Relaxed structures from a DFT study of In on Al's site at the 1/2⟨110⟩ edge dislocation in Al (Fm-3m)

They can include metastable forms and reference structures, such as a clean host or a free molecule. Learned potentials proposed many of the starting structures, and made any amorphous part.

The defect in the dipole's cell (Al743In), relaxed in PBEsol with the first 504 atoms held:
744
Lattice="44.2214 0 0 0.0733 27.8419 2.4589 0 0 9.8355" pbc="T T T"
Al 5.705 1.381 0.748
Al 17.616 1.38 0.744
Al 8.663 1.494 0.717
Al 11.652 1.538 0.703
Al 14.649 1.497 0.713
Al 41.128 0.952 0.814
Al 44.054 1.094 0.795
Al 2.763 1.239 0.775
Al 20.571 1.227 0.774
Al 29.549 7.71 0.784
Al 32.38 7.662 0.786
Al 35.214 7.672 0.785
Al 38.047 7.735 0.78
Al 26.724 7.805 0.781
Al 40.875 7.838 0.775
Al 23.913 7.932 0.781
Al 43.688 7.966 0.775
Al 2.254 8.104 0.787
Al 21.132 8.079 0.795
Al 18.395 8.247 0.841
Al 4.997 8.258 0.827
Al 7.69 8.405 0.917
Al 15.707 8.394 0.939
Al 10.361 8.413 1.019
Al 13.035 8.398 1.031
Al 7.086 3.719 1.524
Al 16.238 3.718 1.517
Al 10.112 3.793 1.476
Al 13.195 3.79 1.47
Al 39.597 3.172 1.621
Al 42.499 3.298 1.605
Al 1.188 3.435 1.587
Al 22.164 3.411 1.589
Al 4.118 3.578 1.564
Al 19.221 3.568 1.561
Al 30.992 10.008 1.591
Al 33.796 9.988 1.591
Al 36.602 10.023 1.591
Al 28.193 10.083 1.593
Al 39.405 10.11 1.591
Al 25.406 10.202 1.598
Al 42.198 10.234 1.595
Al 0.751 10.38 1.605
Al 22.637 10.352 1.61
Al 3.505 10.539 1.625
Al 19.889 10.521 1.634
Al 41.995 17.297 1.618
Al 0.529 17.454 1.637
Al 3.306 17.599 1.646
Al 20.097 17.596 1.641
Al 6.101 17.719 1.649
Al 17.312 17.719 1.646
Al 8.904 17.8 1.65
Al 11.71 17.828 1.65
Al 14.514 17.8 1.649
Al 6.241 10.697 1.658
Al 17.155 10.689 1.668
Al 8.977 10.79 1.696
Al 11.7 10.8 1.716
Al 14.421 10.78 1.704
Al 11.655 6.036 2.095
Al 8.524 6.027 2.199
Al 14.783 6.018 2.173
Al 5.454 5.922 2.335
Al 17.883 5.912 2.322
Al 32.364 5.342 2.441
Al 29.497 5.393 2.436
Al 35.23 5.352 2.439
Al 38.097 5.42 2.431
Al 26.625 5.492 2.425
Al 40.967 5.527 2.42
Al 23.745 5.62 2.411
Al 43.842 5.652 2.407
Al 2.512 5.784 2.388
Al 20.845 5.761 2.386
Al 37.968 12.394 2.403
Al 40.745 12.508 2.413
Al 43.51 12.657 2.426
Al 2.047 12.819 2.445
Al 21.346 12.799 2.448
Al 1.468 26.739 2.443
Al 4.394 26.88 2.424
Al 19.069 26.879 2.423
Al 7.321 27.003 2.404
Al 16.133 27.007 2.401
Al 4.802 12.976 2.467
Al 18.598 12.964 2.473
Al 7.563 13.094 2.491
Al 10.326 13.146 2.512
Al 13.083 13.143 2.515
Al 15.841 13.085 2.497
Al 43.249 19.729 2.456
Al 1.818 19.867 2.466
Al 4.633 19.992 2.464
Al 18.784 19.995 2.46
Al 7.463 20.091 2.46
Al 10.297 20.148 2.455
Al 13.13 20.15 2.454
Al 15.961 20.096 2.456
Al 42.76 26.595 2.463
Al 1.297 1.166 3.244
Al 4.233 1.311 3.221
Al 19.095 1.305 3.219
Al 7.181 1.444 3.191
Al 16.135 1.446 3.186
Al 10.153 1.526 3.166
Al 13.155 1.528 3.164
Al 30.964 7.679 3.245
Al 33.797 7.66 3.245
Al 36.631 7.697 3.241
Al 28.135 7.753 3.241
Al 39.463 7.782 3.236
Al 25.316 7.866 3.239
Al 42.284 7.9 3.233
Al 0.865 8.034 3.237
Al 22.517 8.003 3.244
Al 42.077 14.936 3.246
Al 42.591 1.023 3.263
Al 3.632 8.179 3.261
Al 19.757 8.16 3.271
Al 6.349 8.34 3.325
Al 17.047 8.333 3.343
Al 0.611 15.098 3.266
Al 20.027 15.244 3.281
Al 3.373 15.255 3.282
Al 6.145 15.385 3.292
Al 17.263 15.379 3.293
Al 8.927 15.467 3.3
Al 11.709 15.494 3.305
Al 14.488 15.464 3.302
Al 0.233 22.114 3.297
Al 3.112 22.243 3.283
Al 5.983 22.359 3.272
Al 8.851 22.444 3.263
Al 14.583 22.448 3.261
Al 17.453 22.364 3.269
Al 11.717 22.477 3.258
Al 9.027 8.428 3.433
Al 11.697 8.394 3.499
Al 14.37 8.41 3.452
Al 11.652 3.796 3.923
Al 2.65 3.506 4.036
Al 20.697 3.488 4.035
Al 17.735 3.647 4
Al 5.596 3.651 4.005
Al 8.59 3.769 3.958
Al 14.726 3.768 3.95
Al 32.394 9.991 4.05
Al 35.199 9.999 4.049
Al 38.005 10.061 4.05
Al 38.147 3.118 4.088
Al 41.047 3.233 4.072
Al 23.627 3.337 4.059
Al 43.952 3.366 4.055
Al 29.592 10.04 4.051
Al 26.798 10.138 4.054
Al 40.803 10.168 4.051
Al 24.019 10.274 4.062
Al 43.587 10.305 4.057
Al 21.261 10.434 4.079
Al 2.13 10.458 4.072
Al 4.874 10.62 4.099
Al 18.521 10.609 4.109
Al 15.787 10.747 4.146
Al 7.609 10.757 4.136
Al 43.371 17.377 4.088
Al 1.915 17.529 4.102
Al 4.702 17.663 4.107
Al 18.706 17.662 4.103
Al 7.502 17.765 4.108
Al 10.307 17.821 4.109
Al 13.113 17.821 4.108
Al 15.914 17.766 4.107
Al 42.873 24.327 4.119
Al 1.567 24.467 4.101
Al 4.472 24.598 4.084
Al 18.979 24.6 4.082
Al 7.372 24.71 4.068
Al 16.072 24.715 4.065
Al 10.271 24.779 4.057
Al 13.17 24.782 4.056
Al 10.341 10.801 4.169
Al 13.059 10.794 4.173
Al 10.096 6.039 4.586
Al 13.213 6.032 4.57
Al 6.968 5.985 4.738
Al 16.353 5.978 4.715
Al 19.376 5.836 4.822
Al 3.973 5.853 4.828
Al 11.724 27.094 4.846
Al 33.797 5.339 4.899
Al 28.062 5.438 4.89
Al 30.931 5.361 4.898
Al 36.663 5.38 4.894
Al 39.532 5.47 4.885
Al 25.187 5.554 4.878
Al 42.403 5.588 4.873
Al 1.063 5.718 4.858
Al 22.299 5.689 4.859
Al 39.358 12.445 4.867
Al 42.129 12.58 4.878
Al 0.669 12.738 4.894
Al 22.72 12.714 4.894
Al 3.424 12.899 4.914
Al 19.973 12.884 4.919
Al 6.181 13.042 4.938
Al 17.221 13.032 4.944
Al 0.419 19.799 4.922
Al 3.223 19.931 4.925
Al 6.047 20.046 4.921
Al 17.374 20.05 4.917
Al 8.88 20.126 4.916
Al 14.546 20.129 4.914
Al 11.713 20.156 4.913
Al 41.292 26.522 4.933
Al 44.226 26.667 4.911
Al 2.931 26.811 4.892
Al 20.538 26.804 4.893
Al 5.857 26.946 4.872
Al 17.601 26.947 4.871
Al 8.787 27.05 4.854
Al 14.664 27.054 4.852
Al 8.945 13.128 4.961
Al 14.462 13.121 4.967
Al 11.705 13.151 4.976
Al 8.663 1.494 5.635
Al 11.652 1.538 5.621
Al 14.649 1.497 5.631
Al 41.128 0.952 5.732
Al 44.054 1.094 5.713
Al 2.763 1.239 5.692
Al 20.571 1.227 5.692
Al 5.705 1.381 5.666
Al 17.616 1.38 5.662
Al 29.549 7.71 5.702
Al 32.38 7.662 5.704
Al 35.214 7.672 5.702
Al 38.047 7.735 5.698
Al 26.724 7.805 5.698
Al 40.875 7.838 5.693
Al 23.913 7.932 5.698
Al 43.688 7.966 5.693
Al 2.254 8.104 5.704
Al 21.132 8.079 5.712
Al 4.997 8.258 5.745
Al 40.7 14.858 5.694
Al 43.454 15.017 5.716
Al 1.99 15.178 5.734
Al 21.405 15.164 5.73
Al 4.758 15.325 5.746
Al 18.647 15.317 5.747
Al 1.674 22.179 5.749
Al 4.548 22.304 5.736
Al 18.89 22.308 5.734
Al 7.418 22.407 5.726
Al 16.018 22.412 5.723
Al 10.284 22.468 5.719
Al 13.15 22.47 5.718
Al 18.395 8.247 5.759
Al 7.69 8.405 5.835
Al 7.536 15.433 5.756
Al 15.876 15.428 5.757
Al 10.318 15.488 5.762
Al 13.099 15.486 5.763
Al 43.008 22.048 5.767
Al 10.361 8.413 5.937
Al 13.035 8.397 5.948
Al 15.707 8.394 5.856
Al 7.086 3.719 6.442
Al 16.238 3.718 6.435
Al 10.112 3.792 6.393
Al 13.195 3.789 6.388
Al 39.597 3.172 6.539
Al 42.499 3.298 6.522
Al 1.188 3.435 6.505
Al 22.164 3.411 6.507
Al 4.118 3.578 6.481
Al 19.221 3.568 6.479
Al 30.992 10.008 6.509
Al 33.796 9.988 6.508
Al 36.602 10.023 6.508
Al 28.193 10.083 6.511
Al 39.405 10.11 6.509
Al 25.406 10.202 6.516
Al 42.198 10.234 6.512
Al 0.751 10.38 6.522
Al 22.637 10.352 6.528
Al 3.505 10.539 6.543
Al 41.995 17.297 6.536
Al 5.922 24.658 6.534
Al 17.525 24.662 6.532
Al 8.822 24.752 6.52
Al 11.72 24.79 6.514
Al 14.621 24.756 6.518
Al 19.889 10.521 6.552
Al 6.241 10.697 6.576
Al 17.155 10.689 6.586
Al 8.977 10.79 6.614
Al 11.7 10.8 6.634
Al 14.421 10.78 6.622
Al 0.529 17.454 6.555
Al 3.306 17.599 6.564
Al 20.097 17.596 6.559
Al 6.101 17.719 6.567
Al 17.312 17.719 6.564
Al 8.904 17.8 6.567
Al 11.71 17.828 6.567
Al 14.514 17.8 6.566
Al 0.112 24.398 6.568
Al 3.02 24.534 6.551
Al 11.655 6.036 7.013
Al 8.525 6.027 7.116
Al 14.782 6.018 7.09
Al 17.883 5.912 7.24
Al 38.097 5.42 7.349
Al 26.625 5.492 7.343
Al 40.967 5.527 7.338
Al 23.745 5.62 7.328
Al 43.842 5.652 7.325
Al 2.512 5.784 7.306
Al 20.845 5.761 7.304
Al 5.454 5.922 7.253
Al 37.968 12.394 7.321
Al 40.745 12.508 7.331
Al 43.51 12.657 7.344
Al 4.394 26.88 7.342
Al 19.069 26.879 7.341
Al 7.321 27.003 7.321
Al 16.133 27.007 7.319
Al 10.255 27.081 7.307
Al 13.195 27.084 7.307
Al 32.364 5.342 7.358
Al 29.497 5.393 7.354
Al 35.23 5.352 7.356
Al 2.047 12.819 7.362
Al 21.346 12.799 7.365
Al 4.802 12.976 7.385
Al 18.598 12.964 7.391
Al 7.563 13.094 7.408
Al 10.326 13.146 7.43
Al 13.083 13.143 7.433
Al 15.841 13.085 7.415
Al 43.249 19.729 7.374
Al 1.818 19.867 7.383
Al 4.633 19.992 7.382
Al 18.784 19.995 7.377
Al 7.463 20.091 7.377
Al 10.297 20.148 7.373
Al 13.13 20.15 7.372
Al 15.961 20.096 7.374
Al 42.76 26.595 7.38
Al 1.468 26.739 7.361
Al 4.233 1.311 8.139
Al 19.095 1.305 8.136
Al 7.181 1.444 8.108
Al 16.135 1.446 8.104
Al 10.153 1.526 8.083
Al 13.154 1.528 8.081
Al 42.591 1.023 8.18
Al 1.297 1.166 8.161
Al 30.964 7.68 8.162
Al 33.797 7.66 8.162
Al 36.631 7.697 8.159
Al 28.135 7.753 8.158
Al 39.463 7.782 8.153
Al 25.316 7.866 8.156
Al 42.284 7.9 8.15
Al 0.865 8.034 8.155
Al 22.518 8.003 8.161
Al 3.632 8.179 8.178
Al 19.757 8.159 8.188
Al 6.349 8.34 8.242
Al 42.077 14.936 8.164
Al 0.611 15.098 8.184
Al 20.027 15.244 8.198
Al 3.373 15.255 8.199
Al 6.145 15.385 8.21
Al 17.263 15.379 8.211
Al 8.927 15.467 8.218
Al 11.709 15.494 8.223
Al 14.488 15.464 8.22
Al 0.233 22.114 8.215
Al 3.112 22.243 8.201
Al 5.983 22.359 8.19
Al 8.851 22.444 8.18
Al 14.583 22.448 8.178
Al 17.453 22.364 8.187
Al 11.717 22.477 8.176
Al 17.047 8.334 8.26
Al 9.026 8.428 8.35
Al 11.697 8.394 8.416
Al 14.37 8.41 8.369
Al 11.652 3.796 8.841
Al 17.735 3.647 8.917
Al 5.597 3.651 8.922
Al 8.59 3.769 8.875
Al 14.726 3.768 8.867
Al 38.147 3.118 9.005
Al 41.047 3.233 8.989
Al 23.627 3.337 8.976
Al 43.952 3.366 8.972
Al 2.649 3.506 8.953
Al 20.697 3.488 8.953
Al 29.592 10.04 8.968
Al 32.394 9.991 8.967
Al 35.199 9.999 8.967
Al 26.798 10.138 8.971
Al 38.005 10.061 8.967
Al 40.803 10.168 8.969
Al 24.019 10.274 8.979
Al 43.587 10.305 8.975
Al 21.261 10.434 8.996
Al 2.13 10.458 8.99
Al 4.874 10.62 9.017
Al 18.522 10.609 9.026
Al 43.371 17.377 9.005
Al 1.915 17.529 9.019
Al 4.702 17.663 9.024
Al 18.706 17.662 9.021
Al 7.502 17.765 9.025
Al 10.307 17.821 9.026
Al 13.113 17.821 9.025
Al 15.914 17.766 9.024
Al 42.874 24.327 9.037
Al 1.567 24.467 9.018
Al 4.472 24.598 9.001
Al 18.979 24.6 8.999
Al 7.372 24.71 8.985
Al 16.072 24.715 8.983
Al 10.271 24.779 8.975
Al 13.17 24.782 8.974
Al 15.787 10.747 9.063
Al 7.609 10.757 9.053
Al 10.341 10.801 9.086
Al 13.059 10.794 9.09
Al 10.095 6.039 9.503
Al 13.213 6.032 9.488
Al 16.352 5.978 9.631
Al 19.376 5.836 9.739
Al 3.973 5.853 9.745
Al 6.968 5.985 9.654
Al 33.797 5.339 9.816
Al 28.062 5.438 9.807
Al 30.931 5.361 9.815
Al 36.663 5.38 9.811
Al 39.532 5.47 9.802
Al 25.187 5.554 9.795
Al 42.403 5.588 9.79
Al 1.063 5.718 9.775
Al 22.299 5.689 9.777
Al 39.358 12.445 9.784
Al 42.129 12.58 9.795
Al 0.669 12.738 9.811
Al 22.72 12.714 9.812
Al 3.424 12.899 9.832
Al 19.973 12.884 9.837
Al 0.419 19.799 9.839
Al 3.223 19.932 9.842
Al 6.047 20.046 9.838
Al 17.374 20.05 9.834
Al 8.88 20.126 9.833
Al 14.546 20.129 9.831
Al 11.713 20.156 9.83
Al 44.226 26.667 9.828
Al 2.931 26.811 9.81
Al 20.538 26.804 9.81
Al 5.857 26.946 9.79
Al 17.601 26.948 9.788
Al 8.787 27.05 9.771
Al 11.724 27.094 9.764
Al 14.664 27.054 9.77
Al 6.181 13.042 9.855
Al 17.221 13.032 9.861
Al 8.945 13.128 9.878
Al 14.462 13.122 9.884
Al 11.705 13.151 9.893
Al 41.292 26.522 9.85
Al 40.7 14.858 10.611
Al 43.454 15.017 10.633
Al 21.405 15.164 10.648
Al 7.418 22.407 10.643
Al 16.018 22.412 10.64
Al 10.284 22.468 10.636
Al 13.15 22.47 10.635
Al 1.99 15.178 10.651
Al 4.758 15.325 10.664
Al 18.647 15.317 10.664
Al 7.536 15.433 10.673
Al 15.876 15.428 10.674
Al 10.318 15.488 10.68
Al 13.099 15.486 10.681
Al 43.008 22.048 10.684
Al 1.674 22.179 10.666
Al 4.548 22.304 10.654
Al 18.89 22.308 10.651
Al 17.525 24.662 11.449
Al 8.822 24.751 11.437
Al 11.72 24.79 11.431
Al 14.621 24.756 11.435
Al 0.112 24.398 11.485
Al 3.02 24.534 11.468
Al 5.922 24.658 11.452
Al 10.255 27.081 12.225
Al 13.195 27.084 12.224
Al 32.332 0.718 0.839
Al 29.398 0.788 0.826
Al 35.281 0.754 0.846
Al 38.209 0.834 0.832
Al 26.449 0.929 0.814
Al 23.513 1.074 0.795
Al 31.074 16.996 1.542
Al 33.797 16.991 1.533
Al 30.9 3.049 1.633
Al 33.798 3.025 1.639
Al 27.998 3.138 1.622
Al 36.7 3.079 1.635
Al 25.084 3.27 1.608
Al 36.524 17.023 1.56
Al 28.333 17.089 1.573
Al 39.257 17.139 1.592
Al 25.606 17.275 1.607
Al 22.861 17.442 1.629
Al 32.46 19.382 2.239
Al 29.774 19.342 2.333
Al 35.126 19.366 2.263
Al 32.405 12.319 2.397
Al 35.188 12.328 2.398
Al 29.624 12.371 2.402
Al 26.852 12.479 2.411
Al 24.094 12.63 2.426
Al 37.796 19.425 2.356
Al 27.102 19.555 2.402
Al 40.497 19.579 2.427
Al 24.366 19.716 2.445
Al 22.002 26.731 2.443
Al 21.589 19.863 2.459
Al 30.889 26.278 2.503
Al 33.925 26.299 2.533
Al 36.887 26.349 2.514
Al 27.885 26.441 2.491
Al 39.829 26.457 2.487
Al 24.941 26.58 2.462
Al 22.043 1.15 3.244
Al 31.037 14.672 3.198
Al 33.797 14.654 3.19
Al 36.56 14.689 3.205
Al 28.275 14.762 3.217
Al 39.322 14.789 3.225
Al 25.523 14.909 3.238
Al 30.865 0.745 3.29
Al 33.801 0.718 3.301
Al 27.927 0.85 3.277
Al 36.745 0.786 3.3
Al 39.67 0.89 3.282
Al 24.983 0.998 3.264
Al 22.779 15.08 3.262
Al 26.099 21.965 3.324
Al 41.561 21.979 3.322
Al 23.198 22.108 3.295
Al 20.322 22.244 3.281
Al 38.608 21.848 3.39
Al 29.077 21.806 3.472
Al 35.554 21.767 3.53
Al 32.474 21.769 3.646
Al 29.706 17.039 4.025
Al 32.434 17.003 3.994
Al 35.159 16.997 4.004
Al 37.891 17.07 4.035
Al 26.972 17.186 4.05
Al 32.349 3.027 4.097
Al 35.247 3.042 4.096
Al 29.45 3.086 4.087
Al 26.543 3.199 4.074
Al 40.624 17.217 4.066
Al 24.236 17.36 4.078
Al 21.481 17.521 4.095
Al 39.945 24.187 4.145
Al 24.806 24.317 4.12
Al 21.886 24.462 4.099
Al 30.813 23.99 4.166
Al 33.984 24.026 4.232
Al 36.983 24.07 4.189
Al 27.752 24.162 4.153
Al 31.122 19.411 4.708
Al 33.797 19.383 4.694
Al 36.46 19.376 4.768
Al 28.442 19.45 4.834
Al 31.014 12.338 4.858
Al 33.797 12.317 4.856
Al 28.237 12.419 4.865
Al 36.58 12.353 4.859
Al 25.471 12.551 4.876
Al 39.141 19.499 4.857
Al 25.738 19.636 4.888
Al 41.867 19.655 4.904
Al 22.982 19.792 4.914
Al 20.189 19.931 4.919
Al 29.398 26.342 4.944
Al 26.417 26.502 4.936
Al 23.473 26.654 4.911
Al 32.389 26.26 4.963
Al 35.406 26.312 4.989
Al 38.358 26.397 4.96
Al 32.417 14.656 5.648
Al 29.396 0.79 5.745
Al 26.455 0.922 5.728
Al 23.513 1.073 5.714
Al 29.656 14.708 5.666
Al 35.179 14.663 5.654
Al 37.942 14.732 5.674
Al 26.898 14.831 5.685
Al 24.152 14.995 5.709
Al 21.758 22.178 5.746
Al 32.333 0.719 5.76
Al 35.272 0.743 5.759
Al 38.207 0.833 5.751
Al 27.565 21.885 5.817
Al 40.095 21.912 5.806
Al 24.645 22.038 5.764
Al 37.085 21.798 5.916
Al 30.764 21.79 5.995
Al 34.015 21.766 6.039
Al 27.997 3.138 6.54
Al 25.086 3.268 6.524
Al 31.073 17.018 6.459
Al 33.796 16.994 6.452
Al 36.523 17.023 6.477
Al 28.338 17.104 6.497
Al 39.256 17.139 6.51
Al 25.606 17.274 6.524
Al 22.861 17.442 6.547
Al 20.431 24.533 6.55
Al 30.9 3.047 6.553
Al 33.799 3.026 6.557
Al 36.698 3.076 6.551
Al 32.389 24.001 6.638
Al 29.274 24.078 6.599
Al 38.468 24.122 6.623
Al 26.279 24.241 6.594
Al 41.414 24.258 6.59
Al 23.344 24.39 6.567
Al 35.481 24.039 6.676
Al 32.455 19.4 7.135
Al 29.791 19.407 7.227
Al 35.124 19.368 7.181
Al 32.405 12.319 7.314
Al 35.189 12.326 7.315
Al 29.623 12.37 7.319
Al 26.851 12.478 7.328
Al 24.094 12.631 7.343
Al 37.794 19.426 7.275
Al 27.098 19.548 7.323
Al 40.496 19.579 7.344
Al 24.365 19.716 7.363
Al 21.589 19.864 7.377
Al 30.891 26.304 7.407
Al 33.892 26.272 7.439
Al 36.884 26.346 7.435
Al 27.909 26.419 7.399
Al 39.827 26.457 7.404
Al 24.944 26.578 7.381
Al 22.004 26.73 7.361
Al 33.8 14.646 8.106
Al 31.037 14.669 8.111
Al 36.56 14.69 8.123
Al 28.273 14.757 8.132
Al 39.322 14.79 8.143
Al 30.865 0.739 8.214
Al 33.804 0.722 8.219
Al 36.743 0.784 8.214
Al 27.925 0.853 8.195
Al 39.67 0.89 8.2
Al 24.983 0.998 8.179
Al 22.042 1.15 8.162
Al 25.523 14.91 8.155
Al 22.778 15.079 8.179
Al 26.089 21.964 8.238
Al 41.561 21.979 8.239
Al 23.197 22.11 8.213
Al 20.321 22.244 8.198
Al 29.042 21.821 8.277
Al 38.606 21.849 8.308
Al 32.462 21.783 8.438
Al 35.538 21.772 8.448
Al 29.7 17.023 8.93
Al 32.444 16.974 8.905
Al 35.157 17.003 8.921
Al 32.349 3.027 9.014
Al 35.248 3.044 9.013
Al 29.45 3.086 9.005
Al 26.542 3.2 8.991
Al 37.89 17.072 8.953
Al 26.972 17.187 8.969
Al 40.624 17.218 8.983
Al 24.236 17.359 8.996
Al 21.481 17.521 9.013
Al 30.815 24.049 9.036
Al 24.81 24.316 9.037
Al 21.886 24.462 9.016
Al 33.939 24.019 9.137
Al 36.978 24.068 9.105
Al 27.772 24.161 9.062
Al 39.945 24.187 9.062
Al 31.132 19.299 9.619
Al 33.786 19.4 9.606
Al 36.455 19.379 9.685
Al 28.451 19.458 9.738
Al 31.014 12.338 9.774
Al 33.797 12.315 9.773
Al 28.236 12.417 9.782
Al 36.58 12.353 9.778
Al 25.471 12.55 9.793
Al 39.139 19.5 9.774
Al 25.738 19.634 9.805
Al 41.867 19.655 9.822
Al 22.982 19.792 9.831
Al 20.189 19.931 9.837
Al 26.423 26.5 9.848
Al 23.472 26.654 9.829
Al 29.397 26.35 9.871
Al 32.388 26.265 9.896
Al 35.395 26.304 9.897
Al 38.358 26.396 9.878
Al 32.418 14.649 10.566
Al 29.656 14.703 10.582
Al 35.179 14.663 10.572
Al 37.942 14.732 10.592
Al 26.896 14.827 10.602
Al 24.152 14.995 10.627
Al 27.541 21.885 10.723
Al 40.096 21.912 10.724
Al 24.641 22.038 10.683
Al 21.757 22.178 10.664
Al 37.087 21.799 10.83
In 30.771 21.802 10.886
Al 34.03 21.767 10.964
Al 38.47 24.122 11.541
Al 26.269 24.244 11.509
Al 41.415 24.258 11.507
Al 23.341 24.39 11.484
Al 20.43 24.533 11.467
Al 32.48 24.045 11.627
Al 35.492 24.042 11.585
Al 29.205 24.121 11.56
